Relaxed structures from a DFT study of interstitial O in a stack of monoclinic HfO2(010) between Mo(110) electrodes with 5.6 more O per nm²

They can include metastable forms and reference structures, such as a clean host or a free molecule. Learned potentials proposed many of the starting structures, and made any amorphous part.

A periodic cell (Hf56Mo75O125), relaxed in r2SCAN:
256
Lattice="10.59 0 0 -1.6816 10.0883 0 -0.1836 -0.7258 30.254" pbc="T T T"
Mo 4.973 2.458 0.043
Mo 7.851 5.618 0.005
Mo 7.553 0.471 0.097
Mo 7.621 3.061 0.087
Mo -0.211 3.812 0.114
Mo -0.076 6.429 0.059
Mo 8.106 8.318 0.056
Mo 0.182 9.088 0.108
Mo 6.164 1.355 2.147
Mo 3.743 3.407 2.132
Mo 3.981 6.089 2.113
Mo 4.219 8.754 2.105
Mo 6.976 9.463 2.142
Mo 0.758 0.013 2.151
Mo 3.473 0.692 2.16
Mo 8.947 2.064 2.233
Mo 1.016 2.684 2.17
Mo 6.431 4.075 2.244
Mo 9.128 4.745 2.239
Mo 1.284 5.412 2.215
Mo 6.655 6.751 2.209
Mo -1.193 7.386 2.218
Mo 1.515 8.068 2.193
Mo 7.404 0.367 4.365
Mo 10.104 1.024 4.385
Mo 2.239 1.717 4.376
Mo 4.939 2.383 4.377
Mo 7.664 3.06 4.383
Mo -0.206 3.729 4.418
Mo 2.51 4.42 4.385
Mo 5.189 5.07 4.418
Mo 7.919 5.739 4.431
Mo 0.039 6.404 4.421
Mo 2.771 7.097 4.377
Mo 5.474 7.757 4.381
Mo 8.186 8.43 4.431
Mo 0.298 9.099 4.407
Mo 3.011 9.772 4.351
Mo 6.197 1.335 6.504
Mo 1.031 2.714 6.55
Mo 0.775 -0.007 6.641
Mo 3.494 0.714 6.589
Mo 8.915 2.034 6.571
Mo 6.401 4.052 6.567
Mo 9.17 4.736 6.61
Mo 1.279 5.413 6.624
Mo 1.508 8.072 6.572
Mo 4.233 8.731 6.553
Mo 6.98 9.436 6.621
Mo 3.723 3.38 6.676
Mo 3.986 6.071 6.687
Mo 6.672 6.748 6.671
Mo -1.196 7.392 6.693
Mo 2.992 9.679 8.579
Mo 7.388 0.333 8.689
Mo 5.104 2.407 8.746
Mo 7.613 2.9 8.712
Mo 7.813 5.564 8.725
Mo 0.301 9.126 8.724
Mo 10.187 1.218 8.77
Mo 2.124 1.672 8.819
Mo -0.201 3.878 8.837
Mo 2.355 4.303 8.822
Mo 0.128 6.502 8.929
Mo 2.723 7.173 8.851
Mo 5.564 7.823 8.864
Mo 5.282 4.925 8.979
Mo 8.026 8.563 8.979
O 3.491 5.493 10.031
O 4.799 0.849 10.097
O 9.444 5.384 10.161
O -0.869 8.017 10.196
O 9.961 0.041 10.354
O 2.215 0.25 10.545
O -0.251 2.628 10.529
O 2.38 2.882 10.522
O 4.148 7.866 10.55
O 4.933 3.305 10.608
O 6.61 5.358 10.618
O 6.886 7.912 10.611
O 7.733 2.901 10.691
O 1.401 7.134 10.656
O 7.298 0.25 10.774
Hf 8.871 1.378 11.498
Hf 8.151 6.476 11.499
Hf 3.686 1.57 11.552
Hf 2.952 6.492 11.746
Hf 0.295 8.739 11.902
Hf 0.977 3.475 11.986
Hf 6.385 3.716 11.992
Hf 5.525 8.742 12.006
O 3.65 -0.269 12.584
O 2.648 4.714 12.615
O 8.027 4.849 12.722
O 8.814 -0.241 12.821
O -1.147 7.407 12.891
O -0.383 2.28 13.056
O 2.25 2.27 13.098
O 4.929 2.354 13.054
O 6.789 7.328 13.119
O 4.136 7.425 13.123
O 7.569 2.348 13.166
O 1.506 7.405 13.161
O 0.095 4.794 13.313
O 1.001 -0.273 13.376
O 5.335 4.863 13.379
O 6.236 -0.225 13.464
Hf 3.696 3.742 14.132
Hf 8.993 3.711 14.114
Hf 8.185 8.742 14.095
Hf 2.865 8.822 14.155
Hf 0.178 6.476 14.539
Hf 0.993 1.403 14.59
Hf 6.303 1.47 14.586
Hf 5.487 6.513 14.59
O 9.048 5.438 15.23
O 3.719 5.458 15.232
O 4.541 0.436 15.254
O 9.9 0.358 15.277
O 2.428 2.832 15.601
O 7.738 2.85 15.642
O -1.022 7.863 15.644
O 1.607 7.894 15.645
O 6.912 7.89 15.624
O -0.213 2.837 15.673
O 5.071 2.878 15.685
O 4.252 7.896 15.71
O 1.091 5.429 16.012
O 6.387 5.432 16.05
O 1.925 0.386 16.069
O 7.213 0.404 16.072
Hf 8.956 1.445 16.72
Hf 3.645 1.467 16.742
Hf 2.819 6.506 16.724
Hf 8.125 6.49 16.71
Hf 1.068 3.707 17.146
Hf 6.372 3.705 17.163
Hf 0.238 8.734 17.152
Hf 5.535 8.754 17.166
O 3.649 -0.286 17.834
O 8.946 -0.284 17.837
O 2.808 4.753 17.81
O 8.108 4.757 17.82
O -0.354 2.314 18.195
O 4.939 2.314 18.205
O -1.194 7.362 18.182
O 4.096 7.358 18.214
O 2.282 2.322 18.276
O 7.586 2.313 18.282
O 1.45 7.351 18.282
O 6.748 7.354 18.275
O 0.162 4.756 18.64
O 1.01 -0.298 18.658
O 6.299 -0.298 18.666
O 5.455 4.756 18.656
Hf 3.714 3.714 19.314
Hf 9.011 3.703 19.306
Hf 2.872 8.746 19.315
Hf 8.173 8.744 19.309
Hf 1.004 1.434 19.745
Hf 5.455 6.495 19.745
Hf 6.305 1.441 19.751
Hf 0.167 6.48 19.752
O 4.563 0.386 20.424
O 9.859 0.389 20.413
O 3.71 5.443 20.409
O 9.008 5.444 20.396
O 2.437 2.821 20.794
O 7.729 2.832 20.782
O 1.591 7.878 20.793
O 6.882 7.885 20.785
O -0.215 2.832 20.859
O 5.078 2.83 20.862
O -1.056 7.872 20.868
O 4.234 7.87 20.893
O 7.211 0.389 21.247
O 1.072 5.428 21.242
O 6.359 5.442 21.237
O 1.912 0.389 21.255
Hf 3.65 1.429 21.903
Hf 8.949 1.444 21.899
Hf 2.805 6.488 21.918
Hf 8.096 6.493 21.893
Hf 1.075 3.672 22.332
Hf 6.361 3.7 22.319
Hf 0.232 8.732 22.34
Hf 5.512 8.74 22.348
O 3.641 -0.293 23.044
O 8.939 -0.287 23.023
O 2.809 4.739 22.997
O 8.102 4.75 22.968
O -0.346 2.281 23.376
O 4.929 2.294 23.37
O 7.579 2.305 23.419
O 1.437 7.342 23.432
O 6.726 7.345 23.436
O -1.208 7.358 23.384
O 4.073 7.353 23.43
O 2.289 2.295 23.48
O 6.262 -0.296 23.821
O 0.164 4.734 23.807
O 5.447 4.734 23.825
O 1.029 -0.305 23.857
Hf 3.702 3.683 24.479
Hf 9.005 3.7 24.452
Hf 2.873 8.767 24.531
Hf 8.187 8.757 24.473
Hf 6.274 1.453 24.906
Hf 0.169 6.443 24.906
Hf 5.458 6.455 24.932
Hf 1.033 1.403 24.988
O 3.734 5.364 25.631
O 9.011 5.428 25.57
O 9.957 0.319 25.694
O 4.613 0.364 25.734
O 7.682 2.874 25.889
O 1.603 7.802 25.919
O 6.934 7.869 25.911
O -0.269 2.814 25.982
O 5.078 2.827 26.008
O 2.38 2.876 25.996
O -1.019 7.854 26.088
O 4.254 7.775 26.181
O 7.297 0.336 26.259
O 1.031 5.408 26.435
O 6.401 5.473 26.413
O 2.091 0.358 26.472
Hf 8.878 1.515 27.034
Hf 3.683 1.662 27.148
Hf 2.787 6.359 27.123
Hf 8.16 6.499 27.12
Hf 0.305 8.648 27.43
Hf 5.684 8.756 27.37
Hf 6.415 3.737 27.51
Hf 0.874 3.607 27.578
O 8.076 4.827 28.227
O 7.389 2.182 28.319
O 8.697 -0.097 28.391
O 1.97 7.785 28.447
O -0.459 2.222 28.485
O 2.162 2.328 28.514
O 4.723 3.042 28.503
O 2.147 4.924 28.534
O 6.8 7.377 28.481
O -0.889 7.187 28.648
O 3.935 0.46 28.833
O 4.214 6.047 28.826
O 1.092 -0.292 28.923
O 4.494 8.768 29.029
Mo 9.921 0.358 30.073
Mo 2.118 0.983 30.2
Mo 2.172 3.637 30.227
Mo 5.014 4.44 30.167
Mo 2.473 6.317 30.17
Mo 5.386 7.048 30.171
Mo 2.66 8.978 30.184

A periodic cell (Hf56Mo75O125), relaxed in r2SCAN:
256
Lattice="10.59 0 0 -1.6816 10.0883 0 -0.1836 -0.7258 30.254" pbc="T T T"
Mo 4.966 2.458 0.042
Mo 7.845 5.617 0.003
Mo 7.547 0.47 0.095
Mo 7.616 3.06 0.085
Mo -0.219 3.811 0.112
Mo -0.082 6.427 0.056
Mo 8.1 8.318 0.054
Mo 0.176 9.087 0.106
Mo 0.752 0.013 2.15
Mo 6.158 1.355 2.145
Mo 3.736 3.406 2.131
Mo 3.975 6.088 2.112
Mo 4.213 8.753 2.104
Mo 6.97 9.463 2.14
Mo 3.467 0.691 2.159
Mo 8.941 2.064 2.231
Mo 1.009 2.684 2.167
Mo 6.425 4.075 2.242
Mo 9.121 4.745 2.237
Mo 1.278 5.412 2.212
Mo 6.649 6.751 2.206
Mo -1.199 7.386 2.216
Mo 1.508 8.068 2.191
Mo 3.004 9.772 4.349
Mo 7.397 0.367 4.364
Mo 10.097 1.024 4.383
Mo 2.232 1.717 4.373
Mo 4.932 2.383 4.375
Mo 7.657 3.06 4.381
Mo -0.212 3.729 4.416
Mo 2.503 4.42 4.384
Mo 5.182 5.07 4.416
Mo 7.912 5.739 4.428
Mo 0.033 6.404 4.419
Mo 2.764 7.098 4.374
Mo 5.468 7.757 4.379
Mo 8.18 8.43 4.429
Mo 0.291 9.099 4.405
Mo 6.19 1.335 6.503
Mo 1.023 2.714 6.548
Mo 0.768 -0.007 6.638
Mo 3.487 0.713 6.587
Mo 8.908 2.034 6.569
Mo 6.394 4.053 6.566
Mo 9.163 4.736 6.609
Mo 1.272 5.413 6.622
Mo 1.501 8.072 6.569
Mo 4.226 8.731 6.552
Mo 6.973 9.436 6.62
Mo 3.715 3.381 6.674
Mo 3.979 6.071 6.685
Mo 6.665 6.748 6.668
Mo -1.203 7.392 6.691
Mo 2.986 9.679 8.577
Mo 7.382 0.333 8.687
Mo 5.095 2.405 8.743
Mo 7.608 2.901 8.708
Mo 7.807 5.564 8.723
Mo 0.295 9.125 8.721
Mo 10.179 1.216 8.768
Mo 2.119 1.672 8.816
Mo -0.208 3.876 8.835
Mo 2.351 4.302 8.819
Mo 2.717 7.172 8.849
Mo 0.122 6.5 8.925
Mo 5.558 7.82 8.862
Mo 5.276 4.924 8.977
Mo 8.019 8.563 8.977
O 3.486 5.491 10.029
O 4.799 0.846 10.096
O 9.437 5.383 10.158
O -0.875 8.016 10.192
O 9.958 0.038 10.353
O 2.21 0.248 10.542
O -0.257 2.626 10.527
O 2.374 2.881 10.518
O 4.143 7.863 10.548
O 4.928 3.305 10.604
O 6.604 5.356 10.617
O 6.881 7.91 10.609
O 7.727 2.898 10.688
O 1.394 7.131 10.654
O 7.294 0.247 10.771
Hf 8.866 1.375 11.497
Hf 3.681 1.568 11.548
Hf 8.146 6.474 11.496
Hf 2.946 6.49 11.744
Hf 0.291 8.737 11.899
Hf 0.972 3.474 11.984
Hf 6.381 3.714 11.989
Hf 5.521 8.739 12.004
O 3.647 -0.272 12.579
O 2.643 4.712 12.614
O 8.024 4.846 12.719
O 8.81 -0.243 12.82
O -1.151 7.405 12.888
O -0.387 2.278 13.054
O 2.246 2.268 13.095
O 4.924 2.351 13.05
O 6.785 7.325 13.117
O 4.131 7.422 13.121
O 7.565 2.345 13.163
O 1.501 7.403 13.159
O 0.091 4.791 13.31
O 0.997 -0.276 13.374
O 5.331 4.86 13.377
O 6.231 -0.227 13.462
Hf 3.692 3.739 14.129
Hf 8.989 3.709 14.111
Hf 8.182 8.739 14.092
Hf 2.861 8.82 14.153
Hf 0.175 6.474 14.537
Hf 0.989 1.4 14.588
Hf 6.299 1.467 14.583
Hf 5.484 6.511 14.587
O 9.044 5.436 15.228
O 3.715 5.455 15.23
O 4.537 0.434 15.25
O 9.896 0.356 15.275
O 2.425 2.83 15.598
O 7.735 2.848 15.64
O -1.025 7.86 15.642
O 1.603 7.891 15.643
O 6.909 7.887 15.622
O -0.216 2.835 15.671
O 5.067 2.875 15.683
O 4.248 7.894 15.708
O 1.087 5.427 16.01
O 6.383 5.429 16.048
O 1.921 0.383 16.067
O 7.21 0.402 16.07
Hf 8.953 1.443 16.717
Hf 3.642 1.465 16.74
Hf 2.816 6.503 16.722
Hf 8.121 6.487 16.708
Hf 1.064 3.705 17.144
Hf 0.235 8.732 17.15
Hf 6.368 3.702 17.16
Hf 5.532 8.752 17.164
O 3.647 -0.289 17.831
O 8.943 -0.286 17.835
O 2.805 4.75 17.808
O 8.105 4.755 17.817
O -0.358 2.311 18.193
O 4.935 2.312 18.203
O -1.198 7.36 18.18
O 4.093 7.356 18.212
O 2.279 2.32 18.274
O 7.582 2.311 18.281
O 1.447 7.348 18.281
O 6.745 7.351 18.273
O 0.159 4.753 18.638
O 1.008 -0.301 18.657
O 6.296 -0.301 18.664
O 5.452 4.753 18.654
Hf 3.711 3.712 19.312
Hf 9.008 3.7 19.304
Hf 2.869 8.744 19.313
Hf 8.17 8.742 19.307
Hf 1.001 1.432 19.743
Hf 6.302 1.438 19.749
Hf 5.452 6.492 19.743
Hf 0.163 6.477 19.751
O 4.559 0.384 20.423
O 9.856 0.387 20.412
O 3.706 5.441 20.407
O 9.004 5.442 20.395
O 2.434 2.819 20.792
O 7.726 2.83 20.78
O 1.587 7.876 20.792
O 6.879 7.883 20.784
O -0.218 2.83 20.858
O 5.074 2.828 20.86
O -1.059 7.87 20.866
O 4.231 7.867 20.892
O 7.207 0.387 21.246
O 1.068 5.426 21.241
O 6.355 5.44 21.236
O 1.908 0.387 21.253
Hf 3.647 1.427 21.902
Hf 8.946 1.441 21.898
Hf 2.801 6.486 21.916
Hf 8.093 6.491 21.892
Hf 1.071 3.67 22.331
Hf 6.357 3.698 22.318
Hf 0.229 8.73 22.339
Hf 5.508 8.737 22.348
O 3.637 -0.296 23.042
O 8.936 -0.29 23.022
O 2.806 4.737 22.995
O 8.098 4.747 22.966
O -0.35 2.278 23.375
O 4.925 2.291 23.369
O 7.575 2.302 23.419
O 1.433 7.34 23.431
O 6.723 7.343 23.436
O -1.211 7.355 23.383
O 4.07 7.351 23.429
O 2.285 2.293 23.479
O 6.258 -0.299 23.82
O 0.16 4.732 23.805
O 5.444 4.731 23.824
O 1.025 -0.307 23.856
Hf 3.698 3.681 24.478
Hf 9 3.698 24.451
Hf 2.869 8.764 24.53
Hf 8.183 8.755 24.472
Hf 6.27 1.451 24.905
Hf 0.165 6.441 24.904
Hf 5.455 6.452 24.932
Hf 1.029 1.4 24.987
O 3.729 5.362 25.63
O 9.007 5.426 25.569
O 9.953 0.317 25.693
O 4.609 0.362 25.733
O 7.678 2.872 25.888
O 1.599 7.8 25.919
O 6.93 7.867 25.911
O -0.273 2.812 25.982
O 5.074 2.824 26.008
O 2.376 2.874 25.995
O -1.023 7.852 26.086
O 4.25 7.773 26.18
O 7.293 0.333 26.258
O 1.027 5.405 26.433
O 6.397 5.47 26.413
O 2.086 0.356 26.47
Hf 8.873 1.512 27.033
Hf 3.678 1.661 27.146
Hf 2.782 6.356 27.122
Hf 8.156 6.497 27.119
Hf 0.3 8.646 27.429
Hf 5.678 8.754 27.369
Hf 6.411 3.735 27.512
Hf 0.868 3.605 27.578
O 8.074 4.824 28.227
O 7.381 2.177 28.317
O 8.692 -0.1 28.39
O 1.966 7.783 28.447
O -0.464 2.22 28.484
O 2.157 2.326 28.513
O 4.716 3.041 28.501
O 2.139 4.923 28.534
O 6.795 7.374 28.48
O -0.894 7.185 28.645
O 3.929 0.459 28.831
O 4.207 6.045 28.824
O 1.086 -0.293 28.922
O 4.487 8.767 29.028
Mo 9.915 0.355 30.072
Mo 2.114 0.981 30.198
Mo 2.167 3.636 30.227
Mo 5.009 4.438 30.165
Mo 2.466 6.316 30.168
Mo 5.38 7.046 30.169
Mo 2.653 8.977 30.182

A periodic cell (Hf56Mo75O125), relaxed in r2SCAN:
256
Lattice="10.59 0 0 -1.6816 10.0883 0 -0.1836 -0.7258 30.254" pbc="T T T"
Mo 4.991 2.479 0.045
Mo 7.875 5.628 0
Mo 8.14 8.334 0.047
Mo 7.579 0.485 0.099
Mo 7.65 3.082 0.086
Mo -0.191 3.826 0.116
Mo -0.05 6.449 0.074
Mo 0.227 9.105 0.109
Mo 0.787 0.029 2.147
Mo 6.193 1.38 2.145
Mo 3.772 3.43 2.126
Mo 4.013 6.112 2.121
Mo 4.242 8.779 2.106
Mo 7.007 9.488 2.145
Mo 3.5 0.715 2.165
Mo 8.98 2.083 2.233
Mo 1.045 2.708 2.167
Mo 6.471 4.1 2.24
Mo 9.156 4.766 2.246
Mo 1.317 5.436 2.216
Mo 6.687 6.777 2.202
Mo -1.158 7.408 2.219
Mo 1.548 8.09 2.209
Mo 7.438 0.395 4.363
Mo 10.143 1.065 4.397
Mo 2.277 1.73 4.357
Mo 4.971 2.408 4.358
Mo 7.69 3.094 4.386
Mo -0.172 3.756 4.43
Mo 2.533 4.446 4.388
Mo 5.223 5.102 4.391
Mo 7.959 5.771 4.436
Mo 0.072 6.433 4.44
Mo 2.8 7.132 4.394
Mo 5.507 7.783 4.379
Mo 8.222 8.46 4.419
Mo 0.332 9.121 4.405
Mo 3.056 9.799 4.363
Mo 6.244 1.384 6.517
Mo 0.809 0.019 6.633
Mo 3.534 0.738 6.563
Mo 8.93 2.035 6.579
Mo 1.092 2.776 6.58
Mo 3.778 3.424 6.594
Mo 6.447 4.077 6.551
Mo 6.7 6.762 6.629
Mo 1.553 8.105 6.62
Mo 4.282 8.813 6.591
Mo 6.985 9.427 6.605
Mo 9.193 4.764 6.655
Mo 1.315 5.457 6.678
Mo 4.002 6.116 6.657
Mo -1.162 7.416 6.69
Mo 10.216 1.203 8.644
Mo 3.102 9.829 8.606
Mo 5.048 2.389 8.693
Mo 7.65 2.987 8.706
Mo -0.123 3.72 8.734
Mo 0.296 9.164 8.71
Mo 7.427 0.41 8.834
Mo 2.326 1.703 8.78
Mo 5.272 5.072 8.85
Mo 7.871 5.642 8.778
Mo 5.471 7.798 8.844
Mo 2.56 4.266 8.851
Mo 2.749 7.266 8.873
Mo 8.038 8.441 8.889
Mo 0.021 6.537 9.042
O 9.301 0.056 9.98
O 3.625 5.476 10.097
O 0.944 4.814 10.15
O -0.889 8.214 10.167
O 9.202 5.698 10.332
O -0.197 2.405 10.508
O 2.464 2.853 10.542
O 4.077 7.952 10.521
O 2.21 0.231 10.593
O 6.454 5.251 10.643
O 1.436 7.318 10.617
O 6.792 7.838 10.564
O 5.06 2.677 10.704
O 7.803 2.996 10.714
O 7.006 0.398 10.925
Hf 8.812 1.424 11.532
Hf 3.649 1.473 11.544
Hf 7.895 6.412 11.68
Hf 2.89 6.472 11.735
Hf 0.946 3.517 11.88
Hf 0.273 8.694 11.904
Hf 6.305 3.595 12.008
Hf 5.44 8.778 11.976
O 2.031 9.721 12.54
O 2.588 4.713 12.631
O 8.864 -0.296 12.679
O 7.866 4.797 12.854
O -1.238 7.391 12.884
O 2.244 2.236 13.039
O -0.426 2.286 13.033
O 4.875 2.295 13.147
O 4.076 7.394 13.084
O 7.539 2.27 13.163
O 1.441 7.351 13.167
O 6.679 7.368 13.169
O 0.025 4.768 13.305
O 5.255 4.827 13.344
O 1.003 -0.296 13.39
O 6.267 -0.298 13.562
Hf 3.636 3.705 14.111
Hf 8.965 3.675 14.137
Hf 8.146 8.742 14.098
Hf 2.837 8.772 14.178
Hf 0.127 6.436 14.537
Hf 0.966 1.403 14.551
Hf 6.253 1.438 14.616
Hf 5.423 6.465 14.598
O 9.835 0.369 15.225
O 3.675 5.425 15.237
O 4.49 0.399 15.255
O 9.019 5.404 15.257
O 2.379 2.808 15.581
O 7.693 2.819 15.644
O -1.065 7.849 15.635
O 1.57 7.869 15.649
O 6.877 7.87 15.638
O -0.251 2.816 15.676
O 5.021 2.85 15.725
O 4.215 7.856 15.711
O 1.056 5.405 16.013
O 6.352 5.404 16.045
O 1.866 0.379 16.069
O 7.166 0.389 16.118
Hf 8.923 1.423 16.727
Hf 3.604 1.451 16.743
Hf 2.781 6.477 16.731
Hf 8.09 6.474 16.712
Hf 1.032 3.684 17.145
Hf 0.204 8.721 17.142
Hf 6.335 3.681 17.172
Hf 5.51 8.725 17.169
O 3.622 -0.305 17.827
O 8.937 -0.313 17.824
O 2.774 4.729 17.814
O 8.072 4.74 17.827
O -0.384 2.296 18.197
O 4.907 2.289 18.223
O -1.22 7.347 18.177
O 4.068 7.339 18.215
O 2.252 2.304 18.273
O 7.56 2.294 18.287
O 1.422 7.335 18.283
O 6.723 7.333 18.286
O 0.135 4.74 18.639
O 0.993 -0.317 18.667
O 6.285 -0.324 18.683
O 5.425 4.74 18.659
Hf 3.689 3.698 19.317
Hf 8.985 3.692 19.306
Hf 2.848 8.734 19.312
Hf 8.154 8.727 19.311
Hf 0.982 1.417 19.747
Hf 6.282 1.423 19.755
Hf 0.146 6.466 19.752
Hf 5.432 6.479 19.751
O 4.539 0.373 20.425
O 9.835 0.378 20.41
O 3.689 5.429 20.412
O 8.988 5.434 20.398
O 2.418 2.809 20.794
O 7.709 2.822 20.785
O 1.573 7.868 20.794
O 6.864 7.876 20.791
O -0.233 2.821 20.861
O 5.059 2.818 20.87
O -1.072 7.861 20.868
O 4.216 7.857 20.897
O 1.056 5.418 21.242
O 6.343 5.432 21.24
O 1.893 0.382 21.261
O 7.193 0.382 21.257
Hf 3.637 1.423 21.907
Hf 8.935 1.438 21.901
Hf 2.791 6.482 21.92
Hf 8.082 6.486 21.896
Hf 1.063 3.663 22.33
Hf 6.349 3.69 22.32
Hf 0.221 8.723 22.339
Hf 5.5 8.73 22.349
O 3.634 -0.3 23.043
O 8.932 -0.294 23.023
O 2.8 4.732 22.998
O 8.093 4.743 22.968
O -0.354 2.276 23.377
O 4.921 2.288 23.375
O 7.573 2.3 23.422
O 1.429 7.337 23.432
O 4.065 7.349 23.434
O 6.719 7.34 23.439
O -1.216 7.354 23.384
O 2.282 2.29 23.481
O 6.26 -0.301 23.828
O 0.16 4.731 23.808
O 5.443 4.731 23.829
O 1.027 -0.309 23.861
Hf 3.698 3.683 24.48
Hf 9.001 3.699 24.451
Hf 2.87 8.769 24.531
Hf 8.182 8.758 24.471
Hf 6.273 1.452 24.91
Hf 0.166 6.44 24.905
Hf 5.456 6.454 24.935
Hf 1.032 1.402 24.989
O 3.731 5.366 25.633
O 9.008 5.431 25.566
O 9.957 0.32 25.693
O 4.612 0.365 25.735
O 7.686 2.876 25.89
O 1.603 7.806 25.919
O 6.935 7.871 25.911
O -0.263 2.818 25.983
O 5.082 2.829 26.012
O 2.382 2.879 25.998
O -1.018 7.854 26.09
O 4.258 7.778 26.186
O 7.301 0.342 26.265
O 1.031 5.415 26.437
O 6.402 5.479 26.419
O 2.092 0.365 26.475
Hf 8.887 1.521 27.037
Hf 2.791 6.37 27.122
Hf 8.164 6.503 27.12
Hf 3.692 1.669 27.154
Hf 0.306 8.655 27.424
Hf 5.692 8.763 27.371
Hf 6.426 3.741 27.51
Hf 0.887 3.615 27.575
O 8.093 4.83 28.221
O 7.4 2.186 28.321
O 8.715 -0.092 28.39
O 1.974 7.799 28.449
O -0.444 2.235 28.485
O 2.18 2.343 28.518
O 4.736 3.057 28.505
O 2.162 4.938 28.53
O 6.813 7.385 28.484
O -0.881 7.208 28.66
O 3.961 0.476 28.833
O 4.229 6.065 28.828
O 1.12 -0.278 28.931
O 4.509 8.786 29.03
Mo 9.939 0.374 30.076
Mo 2.132 1.006 30.207
Mo 2.193 3.663 30.23
Mo 5.032 4.463 30.165
Mo 2.502 6.34 30.163
Mo 5.41 7.066 30.172
Mo 2.681 8.993 30.184
